Relaxed structures from a DFT study of one Ir atom on free-standing monolayer h-BN with a 21.8° tilt boundary of pentagons and heptagons, with B-B bonds

They can include metastable forms and reference structures, such as a clean host or a free molecule. Learned potentials proposed many of the starting structures, and made any amorphous part.

A slab (B48IrN48, net moment 3 μB), relaxed in r2SCAN+rVV10:
97
Lattice="13.252 0 0 0 19.331 0 0 0 14" pbc="T T F"
N 3.407 9.666 5.001
N 10.028 9.666 5.004
B 4.268 8.557 5.123
B 10.891 8.557 5.111
N 12.264 8.95 5.147
N 12.264 10.381 5.148
B 4.268 10.774 5.124
B 10.891 10.774 5.112
N 5.64 8.951 5.182
B 2.007 9.665 5.219
B 8.632 9.666 5.249
N 5.64 10.38 5.184
N 3.777 7.262 5.315
N 10.399 7.264 5.316
B 0.031 7.972 5.339
N 1.44 8.295 5.348
B 0.031 11.359 5.341
N 3.777 12.069 5.317
N 10.399 12.068 5.318
B 2.349 7.128 5.429
B 6.657 7.976 5.385
N 8.066 8.299 5.393
N 1.44 11.036 5.351
N 8.066 11.032 5.395
B 6.657 11.355 5.387
B 2.349 12.203 5.433
B 11.376 6.244 5.549
N 12.789 6.589 5.503
B 8.974 7.135 5.466
B 8.974 12.196 5.469
N 12.789 12.742 5.506
B 4.75 6.244 5.569
N 6.162 6.594 5.555
N 6.162 12.737 5.558
B 4.75 13.087 5.573
B 11.376 13.087 5.553
B 0.468 5.503 5.707
N 1.881 5.78 5.665
N 8.505 5.794 5.73
N 8.505 13.537 5.733
N 1.881 13.55 5.67
B 0.468 13.827 5.712
B 7.092 5.515 5.787
B 7.092 13.816 5.79
B 2.835 4.709 5.908
N 4.269 4.919 5.857
N 10.895 4.923 5.857
N 4.27 14.411 5.862
N 10.895 14.408 5.86
B 2.835 14.621 5.913
N 0 4.154 5.965
B 9.459 4.723 5.952
B 9.459 14.608 5.955
N 0 15.177 5.969
B 5.214 3.853 6.112
B 11.847 3.856 6.081
N 6.622 4.169 6.067
N 6.622 15.162 6.07
B 5.214 15.478 6.116
B 11.847 15.475 6.085
B 0.938 3.108 6.286
N 2.359 3.4 6.266
N 8.98 3.417 6.319
N 2.359 15.931 6.27
N 8.98 15.915 6.32
B 0.938 16.223 6.29
N 4.748 2.516 6.425
N 11.383 2.528 6.434
B 7.557 3.12 6.374
B 7.557 16.211 6.375
N 4.748 16.815 6.428
N 11.383 16.803 6.436
B 3.324 2.383 6.628
B 9.957 2.403 6.633
B 3.324 16.948 6.632
B 9.957 16.929 6.634
B 5.657 1.388 6.664
B 12.304 1.411 6.686
N 0.46 1.791 6.698
N 7.073 1.774 6.703
N 0.46 17.54 6.701
N 7.073 17.557 6.703
B 5.657 17.944 6.665
B 12.305 17.921 6.688
N 5.091 0 6.841
N 11.759 0 6.889
B 10.306 0.001 7.102
B 8.073 0.83 7.068
N 9.476 1.18 7.137
N 9.476 18.152 7.136
B 8.073 18.502 7.068
B 3.649 0 7.162
N 2.85 1.199 7.248
N 2.85 18.133 7.25
B 1.421 1.083 7.519
B 1.422 18.249 7.521
Ir 0.714 0.002 8.999

A slab (B48IrN48, net moment 1 μB), relaxed in r2SCAN+rVV10:
97
Lattice="13.252 0 0 0 19.331 0 0 0 14" pbc="T T F"
N 3.399 9.665 5.001
N 10.02 9.665 5.001
B 4.26 8.557 5.123
B 10.883 8.557 5.109
N 12.257 8.95 5.145
N 12.257 10.381 5.144
B 4.26 10.774 5.122
B 10.883 10.774 5.107
N 5.632 8.951 5.182
B 1.999 9.665 5.217
B 8.624 9.665 5.246
N 5.632 10.38 5.181
N 3.769 7.262 5.315
N 10.392 7.264 5.316
B 0.023 7.972 5.338
N 1.433 8.295 5.347
N 1.432 11.036 5.346
B 0.023 11.359 5.336
N 3.769 12.069 5.312
N 10.392 12.068 5.312
B 2.341 7.128 5.429
B 6.649 7.976 5.384
N 8.058 8.299 5.391
N 8.058 11.032 5.389
B 6.649 11.355 5.383
B 2.341 12.203 5.426
B 11.368 6.244 5.55
N 12.781 6.589 5.503
B 8.966 7.135 5.466
B 8.966 12.197 5.463
N 12.781 12.742 5.5
B 11.368 13.087 5.546
B 4.742 6.244 5.569
N 6.155 6.594 5.555
N 6.155 12.737 5.552
B 4.742 13.087 5.566
B 0.46 5.503 5.708
N 1.873 5.781 5.665
N 8.497 5.794 5.729
N 8.497 13.538 5.726
N 1.873 13.551 5.662
B 0.46 13.828 5.705
B 7.084 5.515 5.786
B 7.084 13.817 5.782
B 2.827 4.71 5.908
N 4.262 4.919 5.857
N 10.887 4.923 5.857
N 4.262 14.412 5.853
N 10.887 14.408 5.853
B 2.827 14.622 5.905
B 9.451 14.608 5.947
N 13.244 4.154 5.966
B 9.451 4.723 5.951
N 13.244 15.178 5.963
B 5.207 3.853 6.111
B 11.839 3.856 6.082
N 6.614 4.169 6.066
N 6.614 15.162 6.062
B 5.206 15.478 6.108
B 11.839 15.475 6.078
B 0.93 3.108 6.287
N 2.351 3.4 6.266
N 8.973 3.416 6.317
N 2.351 15.932 6.263
N 8.972 15.915 6.313
B 0.93 16.224 6.285
N 4.74 2.515 6.422
N 11.375 2.528 6.433
B 7.549 3.12 6.371
B 7.549 16.211 6.368
N 4.74 16.816 6.42
N 11.375 16.803 6.43
B 3.316 2.383 6.626
B 9.949 2.402 6.631
B 3.316 16.948 6.624
B 9.949 16.928 6.628
B 5.649 1.387 6.66
B 12.297 1.411 6.686
N 0.452 1.791 6.7
N 7.065 1.774 6.699
N 0.452 17.539 6.699
N 7.065 17.557 6.697
B 5.649 17.944 6.658
B 12.297 17.92 6.685
N 5.083 0 6.836
N 11.751 0 6.887
B 10.298 0 7.098
B 8.065 0.829 7.063
N 9.468 1.179 7.133
N 9.468 18.151 7.131
B 8.065 18.501 7.062
B 3.641 0 7.158
N 2.843 1.199 7.246
N 2.843 18.132 7.244
B 1.415 1.083 7.519
B 1.414 18.248 7.518
Ir 0.711 -0.001 8.999

A slab (B48IrN48, net moment 3 μB), relaxed in r2SCAN+rVV10:
97
Lattice="13.252 0 0 0 19.331 0 0 0 14" pbc="T T F"
N 3.401 9.646 5.883
N 10.029 9.645 5.853
Ir 0.644 1.019 5.988
B 10.895 8.541 5.999
N 12.268 8.936 6.048
N 5.637 10.367 6.018
N 12.263 10.364 6.036
B 4.264 10.758 5.956
B 10.889 10.753 5.98
B 4.265 8.549 6.073
N 5.638 8.941 6.09
B 8.635 9.649 6.123
B 2.008 9.657 6.149
N 3.77 12.055 6.135
N 10.405 7.256 6.248
B 0.027 11.337 6.245
B 6.653 11.338 6.238
N 10.394 12.041 6.205
B 0.032 7.979 6.33
B 6.659 7.98 6.336
N 8.07 8.292 6.304
N 1.438 11.021 6.25
N 8.062 11.01 6.266
B 2.345 12.185 6.289
B 8.979 7.133 6.405
N 3.776 7.278 6.384
N 1.44 8.304 6.366
B 8.969 12.169 6.356
N 6.156 12.717 6.399
N 12.782 12.712 6.422
B 4.745 13.071 6.392
B 11.382 6.253 6.547
N 12.794 6.606 6.544
B 2.351 7.154 6.531
B 11.368 13.052 6.472
N 1.873 13.529 6.518
N 6.165 6.615 6.593
N 8.496 13.502 6.637
B 0.46 13.799 6.604
N 8.511 5.803 6.707
B 4.754 6.28 6.684
B 7.085 13.788 6.664
N 4.262 14.4 6.654
B 2.825 14.612 6.671
B 7.1 5.54 6.817
N 10.884 14.362 6.804
B 9.465 4.732 6.927
N 10.902 4.936 6.859
B 0.472 5.551 6.862
N 1.884 5.832 6.877
B 9.449 14.565 6.888
N 6.614 15.132 6.938
N 13.239 15.143 6.86
B 5.212 15.462 6.914
N 2.343 15.952 6.866
B 11.833 15.432 7.008
B 0.917 16.233 6.975
B 3.318 17.001 7.039
B 11.846 3.865 7.1
N 0.004 4.209 7.145
N 6.631 4.206 7.134
N 4.277 4.983 7.079
N 4.75 16.82 7.126
B 2.845 4.785 7.185
N 0.417 17.588 7.187
N 2.83 18.31 7.186
B 1.41 18.622 7.175
N 11.377 2.517 7.302
N 8.987 3.424 7.27
B 5.229 3.912 7.274
N 8.967 15.867 7.255
B 7.548 16.177 7.26
B 12.285 1.34 7.45
B 7.569 3.141 7.358
N 11.365 16.753 7.355
B 5.669 17.939 7.408
B 12.258 17.914 7.429
B 9.961 2.386 7.518
B 0.954 3.204 7.517
N 7.065 17.53 7.545
B 3.685 0.033 7.649
N 5.137 0.012 7.58
B 5.682 1.415 7.613
N 7.087 1.787 7.625
N 4.767 2.574 7.576
N 2.373 3.493 7.609
B 9.941 16.884 7.562
N 11.713 19.278 7.716
N 0.439 1.841 7.847
B 3.353 2.44 7.821
B 8.076 0.811 7.926
B 1.511 0.872 7.883
B 8.06 18.48 7.92
N 9.473 1.151 7.989
N 9.452 18.119 8.02
B 10.29 19.293 7.964
N 2.896 1.138 8.147

A slab (B48IrN48, net moment 3 μB), relaxed in r2SCAN+rVV10:
97
Lattice="13.252 0 0 0 19.331 0 0 0 14" pbc="T T F"
N 3.383 9.665 5.929
N 10.012 9.665 5.924
Ir 0.066 0.001 6.061
B 4.247 8.559 6.056
B 10.875 8.559 6.059
N 5.62 8.951 6.1
N 12.248 8.951 6.112
N 5.62 10.38 6.1
N 12.248 10.38 6.111
B 4.247 10.772 6.056
B 10.875 10.772 6.058
B 1.99 9.665 6.197
B 8.617 9.665 6.183
N 3.755 7.27 6.293
N 10.383 7.271 6.294
B 0.012 7.984 6.349
B 6.638 7.983 6.332
N 8.048 8.304 6.341
N 8.048 11.026 6.34
B 0.012 11.347 6.348
B 6.638 11.348 6.331
N 3.755 12.06 6.293
N 10.383 12.06 6.292
B 8.957 7.145 6.44
N 1.422 8.305 6.357
N 1.422 11.026 6.357
B 8.957 12.186 6.438
N 6.143 6.608 6.532
B 2.33 7.145 6.452
B 2.33 12.186 6.451
N 6.143 12.723 6.531
B 4.731 6.262 6.569
B 11.357 6.264 6.582
N 12.77 6.608 6.552
N 12.77 12.722 6.551
B 4.731 13.069 6.568
B 11.357 13.067 6.58
N 1.861 5.813 6.748
N 8.487 5.812 6.728
N 1.861 13.518 6.748
N 8.487 13.519 6.726
B 0.449 5.538 6.811
B 7.074 5.535 6.782
B 0.449 13.793 6.81
B 7.074 13.796 6.781
N 4.249 4.948 6.901
N 10.876 4.951 6.915
N 4.249 14.383 6.9
N 10.876 14.38 6.913
B 2.815 4.748 6.987
B 9.439 4.748 6.977
B 2.815 14.583 6.987
B 9.439 14.583 6.975
B 5.2 3.884 7.14
N 6.605 4.195 7.075
N 13.233 4.199 7.123
N 6.605 15.136 7.074
N 13.233 15.132 7.122
B 5.2 15.447 7.139
B 11.824 3.891 7.174
B 11.824 15.44 7.173
N 8.959 3.442 7.334
N 8.959 15.889 7.333
N 4.737 2.546 7.443
B 7.539 3.143 7.367
B 0.921 3.16 7.432
N 2.337 3.443 7.361
N 2.337 15.887 7.361
B 0.921 16.171 7.432
B 7.539 16.188 7.366
N 4.737 16.784 7.442
N 11.356 2.558 7.482
N 11.356 16.773 7.48
B 5.647 1.404 7.623
B 3.313 2.413 7.628
B 9.93 2.421 7.633
B 3.313 16.917 7.629
B 9.93 16.909 7.632
B 5.647 17.926 7.622
B 12.267 1.423 7.683
N 7.055 1.791 7.66
N 7.055 17.54 7.659
B 12.268 17.908 7.682
N 5.104 0 7.758
N 0.432 1.813 7.804
N 0.432 17.517 7.804
N 11.72 0 7.901
B 3.667 0 8.003
B 10.26 0 8.042
B 8.043 0.83 7.994
B 8.043 18.501 7.994
B 1.438 0.827 8.076
N 2.839 1.173 8.075
N 9.442 1.178 8.072
N 2.839 18.158 8.076
N 9.442 18.152 8.072
B 1.438 18.504 8.076

A slab (B48IrN48, net moment 3 μB), relaxed in r2SCAN+rVV10:
97
Lattice="13.252 0 0 0 19.331 0 0 0 14" pbc="T T F"
N 3.403 9.674 5.919
N 10.029 9.674 5.91
B 10.891 8.568 6.046
B 10.893 10.781 6.045
Ir 2.48 0.123 6.118
B 4.266 8.568 6.051
N 5.639 8.96 6.099
N 12.265 8.96 6.093
N 5.64 10.388 6.101
N 12.266 10.388 6.092
B 4.267 10.781 6.054
B 2.01 9.674 6.188
B 8.636 9.674 6.185
N 3.774 7.28 6.291
N 10.399 7.283 6.294
B 0.029 7.995 6.339
B 6.656 7.994 6.34
N 1.44 8.316 6.348
N 8.066 8.316 6.349
B 0.031 11.353 6.341
B 6.658 11.353 6.345
N 3.775 12.067 6.299
N 10.401 12.067 6.291
B 2.348 7.157 6.447
N 1.441 11.032 6.352
N 8.067 11.033 6.35
N 6.161 6.62 6.546
N 12.786 6.622 6.55
B 8.974 7.158 6.452
B 2.35 12.191 6.456
B 8.977 12.191 6.451
B 4.749 6.273 6.574
B 11.373 6.277 6.588
N 6.163 12.726 6.556
N 12.789 12.726 6.551
B 4.751 13.072 6.591
B 11.377 13.071 6.586
N 1.877 5.827 6.742
B 0.464 5.55 6.807
B 7.094 5.552 6.81
N 8.504 5.829 6.755
N 1.88 13.52 6.758
N 8.508 13.52 6.756
B 0.467 13.796 6.817
B 7.097 13.795 6.818
N 4.268 4.957 6.898
N 10.89 4.969 6.933
N 4.271 14.384 6.933
N 10.896 14.381 6.929
B 2.83 4.761 6.969
B 9.457 4.765 7.007
B 2.834 14.582 7.008
B 9.462 14.583 7.006
N 6.626 4.213 7.112
N 13.244 4.216 7.113
N 6.63 15.131 7.126
N 13.25 15.13 7.125
B 5.225 3.899 7.151
B 11.838 3.904 7.182
B 5.226 15.442 7.187
B 11.844 15.445 7.184
N 2.35 3.448 7.303
N 4.765 2.552 7.432
B 0.917 3.152 7.39
B 7.561 3.161 7.409
N 8.977 3.46 7.371
N 2.355 15.886 7.372
N 8.985 15.886 7.373
B 0.925 16.186 7.426
B 7.568 16.181 7.42
B 3.337 2.431 7.494
N 11.369 2.57 7.487
N 4.766 16.781 7.493
N 11.378 16.78 7.487
B 3.337 16.902 7.637
B 5.688 1.409 7.653
B 12.278 1.429 7.683
N 0.418 1.828 7.72
N 7.084 1.808 7.707
B 9.948 2.434 7.654
B 9.955 16.914 7.656
N 0.432 17.521 7.733
N 7.091 17.531 7.719
B 5.692 17.921 7.681
B 12.289 17.922 7.685
N 5.176 0 7.813
N 11.743 0.009 7.813
B 1.395 0.805 7.935
N 2.842 1.15 7.877
B 3.728 19.309 7.907
B 10.306 0.008 8.034
B 8.077 0.838 8.026
B 1.424 18.52 7.999
B 8.08 18.505 8.03
N 9.471 1.185 8.087
N 2.853 18.158 8.074
N 9.475 18.161 8.09

A slab (B48IrN48, net moment 1 μB), relaxed in r2SCAN+rVV10:
97
Lattice="13.252 0 0 0 19.331 0 0 0 14" pbc="T T F"
N 3.401 9.668 5.924
N 10.029 9.668 5.919
B 4.264 8.56 6.041
B 10.892 8.561 6.044
N 5.637 8.953 6.089
N 12.265 8.953 6.101
N 5.637 10.381 6.101
N 12.265 10.381 6.113
B 4.264 10.774 6.061
B 10.892 10.774 6.063
Ir 0.084 19.32 6.055
B 2.008 9.667 6.192
B 8.634 9.667 6.179
N 3.772 7.27 6.269
N 10.4 7.271 6.269
B 0.03 7.984 6.332
B 6.655 7.983 6.315
N 1.439 8.305 6.343
N 8.065 8.305 6.325
N 8.065 11.027 6.345
B 6.655 11.348 6.339
N 3.772 12.06 6.307
N 10.4 12.06 6.307
B 2.348 7.145 6.429
B 8.974 7.145 6.417
N 1.439 11.026 6.363
B 0.03 11.347 6.356
B 4.748 6.261 6.542
N 6.16 6.607 6.507
N 12.787 6.608 6.527
B 2.348 12.185 6.464
B 8.974 12.186 6.451
N 6.16 12.722 6.546
B 11.375 6.263 6.555
N 12.787 12.722 6.567
B 4.748 13.068 6.585
B 11.375 13.066 6.597
N 1.878 5.811 6.721
N 8.504 5.811 6.701
N 8.504 13.518 6.744
B 0.467 5.537 6.784
B 7.092 5.534 6.755
N 1.878 13.517 6.765
B 0.467 13.792 6.827
B 7.092 13.794 6.798
B 9.457 4.747 6.95
N 4.267 4.946 6.872
N 10.893 4.95 6.887
N 4.267 14.382 6.918
N 10.893 14.378 6.932
N 6.623 4.194 7.047
B 2.833 4.747 6.959
B 2.833 14.582 7.004
B 9.457 14.582 6.994
B 5.218 3.882 7.113
B 11.841 3.89 7.148
N 13.25 4.198 7.096
N 6.623 15.134 7.091
N 13.25 15.131 7.139
B 5.218 15.446 7.155
B 11.841 15.439 7.189
B 7.556 3.142 7.342
N 2.354 3.442 7.333
N 8.976 3.441 7.308
N 4.755 2.546 7.42
B 0.938 3.159 7.406
N 2.355 15.887 7.376
N 8.976 15.888 7.35
B 0.938 16.171 7.446
B 7.556 16.187 7.381
N 11.373 2.558 7.459
N 4.755 16.784 7.454
N 11.373 16.772 7.493
B 5.664 1.405 7.607
N 7.072 1.792 7.641
B 3.331 2.414 7.605
B 9.948 2.422 7.611
B 3.331 16.918 7.64
B 9.948 16.91 7.645
B 5.664 17.927 7.627
B 12.284 1.424 7.667
N 7.072 17.54 7.667
B 12.285 17.909 7.687
N 5.122 0.001 7.753
N 0.45 1.814 7.783
N 0.45 17.52 7.81
N 11.737 0.002 7.895
B 3.685 0.003 7.997
B 10.277 0.003 8.036
B 8.06 0.833 7.982
B 8.06 18.504 7.995
B 1.455 0.83 8.063
N 2.857 1.176 8.06
N 9.459 1.181 8.056
N 2.857 18.161 8.081
N 9.459 18.156 8.077
B 1.455 18.507 8.078

A slab (B48IrN48, net moment 3 μB), relaxed in r2SCAN+rVV10:
97
Lattice="13.252 0 0 0 19.331 0 0 0 14" pbc="T T F"
B 10.863 8.605 5.135
N 3.422 9.702 5.139
N 10.011 9.727 5.14
N 12.246 8.986 5.171
N 10.352 7.309 5.308
B 4.264 8.591 5.327
N 12.262 10.409 5.311
B 4.298 10.806 5.276
B 0.009 8.017 5.419
N 5.633 8.981 5.425
B 2.018 9.696 5.357
N 5.665 10.409 5.39
B 10.891 10.812 5.359
B 8.934 7.168 5.548
N 3.752 7.303 5.542
N 1.423 8.337 5.489
B 8.632 9.703 5.477
N 1.463 11.054 5.522
N 3.825 12.105 5.484
B 11.327 6.309 5.595
N 12.751 6.645 5.587
B 2.323 7.171 5.629
B 6.638 8.003 5.606
N 8.047 8.338 5.567
B 0.046 11.351 5.584
B 6.685 11.369 5.701
B 2.393 12.206 5.657
N 8.443 5.831 5.826
B 4.708 6.278 5.818
N 6.119 6.626 5.784
N 8.088 11.05 5.767
N 10.422 12.071 5.761
B 4.813 13.092 5.845
B 0.425 5.585 5.911
N 1.843 5.835 5.903
N 12.815 12.692 5.941
N 6.22 12.75 5.902
N 10.824 5.014 5.952
B 7.033 5.534 5.964
B 9.004 12.2 5.953
B 9.39 4.771 6.051
N 4.213 4.955 6.129
B 11.41 13.043 6.112
N 1.938 13.506 6.062
B 2.782 4.757 6.189
N 4.353 14.396 6.212
B 11.774 4.01 6.317
N 6.541 4.187 6.265
N 13.192 4.277 6.266
N 8.554 13.521 6.344
B 0.521 13.712 6.269
B 7.144 13.807 6.288
N 8.891 3.47 6.437
B 5.133 3.868 6.38
B 2.927 14.538 6.374
B 7.476 3.133 6.529
N 2.296 3.451 6.578
N 10.948 14.311 6.638
N 6.693 15.153 6.6
B 5.279 15.457 6.583
N 4.649 2.521 6.732
B 0.869 3.248 6.657
B 9.515 14.563 6.705
B 9.864 2.503 6.833
N 11.276 2.754 6.763
B 5.579 1.393 6.948
N 6.997 1.779 6.884
B 3.212 2.367 6.895
N 0.071 14.939 6.857
N 2.485 15.745 6.982
B 7.625 16.192 7
N 4.788 16.778 6.953
B 11.928 15.282 7.066
N 9.064 15.885 7.113
B 5.679 17.933 7.14
B 12.166 1.738 7.223
N 0.358 1.995 7.154
N 7.112 17.552 7.231
N 5.04 19.324 7.213
B 8.025 0.852 7.251
N 9.395 1.252 7.287
B 1.102 15.808 7.332
B 3.379 16.847 7.275
N 2.693 1.106 7.403
B 10.061 16.901 7.519
B 8.121 18.532 7.482
B 3.582 19.286 7.525
B 10.286 0.16 7.622
N 11.512 16.581 7.635
N 11.663 0.496 7.73
B 1.26 0.992 7.65
N 9.544 18.223 7.708
N 2.871 18.061 7.865
N 0.708 16.845 8.182
B 12.636 17.359 8.17
B 1.511 18.032 8.374
Ir 13.207 19.266 8.865

A slab (B48IrN48, net moment 3 μB), relaxed in r2SCAN+rVV10:
97
Lattice="13.252 0 0 0 19.331 0 0 0 14" pbc="T T F"
N 3.408 9.697 5.493
N 10.022 9.712 5.466
B 4.26 8.581 5.619
B 10.877 8.593 5.567
N 12.257 8.976 5.627
N 5.635 8.971 5.685
N 5.656 10.402 5.723
N 12.273 10.401 5.722
B 4.282 10.795 5.687
B 10.9 10.797 5.713
B 2.023 9.681 5.818
B 8.641 9.697 5.811
N 3.754 7.296 5.877
N 10.366 7.316 5.853
B 6.64 8.008 5.948
B 0.015 8.031 5.954
N 1.431 8.338 5.969
N 8.049 8.344 5.958
B 2.333 7.184 6.087
B 8.945 7.188 6.067
N 1.462 11.007 6.098
N 8.087 11.039 6.084
B 0.048 11.308 6.13
B 6.678 11.349 6.06
N 10.427 12.044 6.135
N 3.804 12.059 6.051
B 4.718 6.29 6.201
N 6.129 6.636 6.166
B 11.332 6.367 6.303
N 12.754 6.693 6.255
B 2.388 12.135 6.319
B 9.003 12.178 6.295
N 6.205 12.712 6.347
N 8.455 5.879 6.449
B 4.794 13.032 6.425
B 7.044 5.574 6.484
N 1.853 5.885 6.481
N 4.227 4.986 6.582
B 0.434 5.665 6.631
N 12.819 12.622 6.561
B 11.407 12.968 6.614
B 2.799 4.812 6.728
N 8.548 13.491 6.692
B 7.137 13.769 6.693
Ir 13.178 18.933 6.725
N 6.559 4.236 6.812
N 10.828 5.134 6.833
B 5.154 3.907 6.854
B 9.395 4.867 6.853
N 1.94 13.375 6.882
N 4.336 14.296 6.917
B 0.521 13.593 7.044
N 6.682 15.107 7.023
N 2.312 3.524 7.143
N 13.201 4.41 7.134
N 10.931 14.226 7.121
B 9.505 14.526 7.054
N 4.673 2.552 7.15
B 7.485 3.206 7.188
B 2.921 14.41 7.189
B 5.275 15.381 7.152
B 5.598 1.411 7.344
B 3.234 2.411 7.268
N 8.892 3.581 7.281
B 11.778 4.154 7.26
N 9.049 15.872 7.346
B 7.616 16.181 7.286
N 7.006 1.828 7.431
B 0.891 3.35 7.361
B 1.262 0.952 7.484
N 2.7 1.098 7.488
N 4.796 16.715 7.477
N 7.114 17.554 7.468
B 5.675 17.91 7.475
N 5.052 19.314 7.473
N 0.061 14.816 7.645
B 11.903 15.188 7.555
B 10.045 16.903 7.628
B 3.575 19.274 7.579
N 0.376 2.052 7.706
B 9.86 2.611 7.699
N 11.277 2.899 7.726
B 3.381 16.781 7.748
B 8.127 18.543 7.686
N 11.682 0.45 7.836
B 8.033 0.883 7.75
B 12.18 1.791 7.812
N 2.482 15.627 7.786
N 11.465 16.562 7.766
B 1.38 18.047 7.796
N 2.815 18.082 7.839
N 9.556 18.236 7.775
B 10.295 0.17 7.903
B 12.631 17.391 7.891
N 9.388 1.301 7.972
B 1.069 15.77 8.066
N 0.614 17.043 8.534

A slab (B48IrN48, net moment 3 μB), relaxed in r2SCAN+rVV10:
97
Lattice="13.252 0 0 0 19.331 0 0 0 14" pbc="T T F"
Ir 0.821 0.004 5.521
N 3.381 9.664 6.646
N 10.022 9.664 6.597
B 4.248 8.564 6.799
B 10.886 8.563 6.773
N 5.624 8.952 6.809
N 12.259 8.952 6.843
N 5.624 10.378 6.806
N 12.259 10.377 6.84
B 4.248 10.765 6.795
B 10.886 10.766 6.769
B 8.631 9.665 6.893
B 2.001 9.665 6.985
N 10.391 12.041 7.049
B 1.411 1.053 7.075
N 3.758 7.298 7.127
N 10.391 7.289 7.059
B 6.644 8.002 7.089
N 8.056 8.318 7.08
N 8.056 11.012 7.075
B 6.644 11.329 7.083
N 3.758 12.032 7.119
B 1.412 18.281 7.071
B 8.965 7.168 7.207
B 0.019 8.007 7.164
N 1.427 8.325 7.191
N 1.427 11.005 7.187
B 0.019 11.324 7.158
B 8.965 12.162 7.198
N 6.149 6.642 7.347
B 2.338 7.182 7.326
B 2.338 12.149 7.319
N 6.149 12.689 7.338
N 2.838 1.172 7.359
B 4.738 6.304 7.425
B 11.365 6.301 7.401
N 12.776 6.647 7.408
N 12.776 12.684 7.399
B 4.738 13.027 7.415
B 11.365 13.031 7.39
N 2.838 18.16 7.355
B 3.648 0.001 7.489
N 8.492 5.848 7.523
N 8.492 13.483 7.512
B 7.081 5.574 7.59
B 7.082 13.758 7.58
B 9.445 4.785 7.749
N 10.881 4.992 7.725
B 0.457 5.59 7.701
N 1.868 5.87 7.676
N 1.868 13.461 7.666
B 0.457 13.741 7.69
N 10.882 14.34 7.712
B 9.446 14.546 7.737
B 3.317 2.409 7.809
B 2.823 4.796 7.835
N 4.258 5 7.776
N 4.258 14.332 7.765
B 2.823 14.535 7.824
N 6.611 15.098 7.846
B 3.317 16.922 7.803
N 5.081 0 7.866
N 0.443 1.78 7.859
B 5.207 3.919 7.905
B 11.837 3.926 7.917
N 6.61 4.233 7.858
N 13.239 4.246 7.943
N 13.239 15.086 7.932
B 5.207 15.413 7.895
B 11.838 15.406 7.906
N 0.443 17.552 7.853
B 5.643 1.398 8.005
B 12.287 1.409 8.001
N 4.74 2.553 7.984
B 0.923 3.158 7.975
B 7.543 3.158 8.024
N 2.342 3.457 7.973
N 8.965 3.465 8.018
N 2.342 15.874 7.963
N 8.965 15.866 8.007
B 0.923 16.173 7.966
B 7.543 16.173 8.014
N 4.74 16.779 7.976
B 5.643 17.933 8.001
B 12.287 17.922 7.996
N 11.731 0 8.09
N 11.38 2.566 8.066
N 11.38 16.765 8.058
N 7.052 1.787 8.157
B 9.949 2.432 8.197
B 9.949 16.899 8.188
N 7.052 17.544 8.151
B 10.293 0 8.378
B 8.057 0.821 8.402
B 8.057 18.509 8.399
N 9.456 1.16 8.479
N 9.456 18.17 8.473

A slab (B48IrN48, net moment 3 μB), relaxed in r2SCAN+rVV10:
97
Lattice="13.252 0 0 0 19.331 0 0 0 14" pbc="T T F"
Ir 0.823 19.246 5.508
N 3.391 9.685 6.643
N 10.033 9.685 6.593
B 10.897 8.579 6.732
B 4.259 8.579 6.753
N 5.635 8.966 6.778
N 12.27 8.966 6.816
N 5.635 10.392 6.828
B 4.259 10.779 6.834
B 10.897 10.78 6.803
B 8.642 9.677 6.888
N 12.27 10.39 6.861
B 1.423 1.022 7.016
N 3.768 7.303 7.036
N 10.402 7.296 6.977
B 6.655 8.008 7.03
N 8.067 8.326 7.033
B 2.011 9.676 6.982
B 8.976 7.173 7.127
B 0.03 8.012 7.108
N 1.438 8.33 7.143
N 8.067 11.018 7.111
B 6.655 11.335 7.13
N 10.401 12.045 7.123
B 1.421 18.25 7.093
B 2.349 7.183 7.242
N 1.438 11.009 7.227
B 0.029 11.328 7.206
N 3.768 12.034 7.2
N 2.85 1.152 7.291
B 4.748 6.303 7.319
B 11.376 6.301 7.301
N 6.16 6.643 7.251
N 12.787 6.647 7.317
B 8.975 12.165 7.267
N 8.503 5.846 7.414
B 2.348 12.149 7.393
N 6.16 12.688 7.419
N 2.846 18.142 7.384
B 7.092 5.571 7.48
N 12.786 12.682 7.479
B 4.749 13.025 7.506
B 11.375 13.029 7.478
B 3.658 19.315 7.469
B 9.457 4.782 7.629
N 10.893 4.987 7.606
B 0.468 5.586 7.593
N 1.879 5.865 7.566
N 8.503 13.48 7.602
B 3.328 2.401 7.711
N 6.621 4.229 7.739
B 2.834 4.79 7.714
N 4.269 4.994 7.653
B 7.092 13.755 7.668
N 0.455 1.773 7.779
B 5.217 3.914 7.79
B 11.849 3.921 7.804
N 13.25 4.24 7.827
N 1.878 13.456 7.76
B 0.467 13.737 7.781
N 10.891 14.335 7.812
B 9.456 14.543 7.832
N 5.091 19.325 7.844
B 5.653 1.395 7.938
B 12.299 1.405 7.933
N 4.751 2.549 7.885
B 0.934 3.153 7.867
B 7.554 3.156 7.913
N 2.353 3.451 7.853
N 8.976 3.462 7.896
N 4.269 14.327 7.865
B 2.833 14.53 7.921
N 6.621 15.095 7.935
B 3.326 16.916 7.865
N 0.454 17.544 7.897
N 11.391 2.563 7.966
N 13.249 15.081 8.023
B 5.217 15.41 7.98
B 11.848 15.402 7.994
B 0.933 16.169 8.043
N 4.75 16.777 8.037
B 5.652 17.932 8.025
B 12.298 17.918 8.024
N 11.742 -0.001 8.065
N 7.062 1.787 8.072
B 9.96 2.432 8.091
N 2.353 15.871 8.051
N 8.975 15.864 8.094
B 7.553 16.172 8.088
N 11.39 16.764 8.12
B 9.959 16.901 8.249
N 7.061 17.546 8.189
B 10.303 0.006 8.348
B 8.068 0.828 8.341
N 9.466 1.168 8.396
B 8.068 18.518 8.403
N 9.467 18.18 8.492
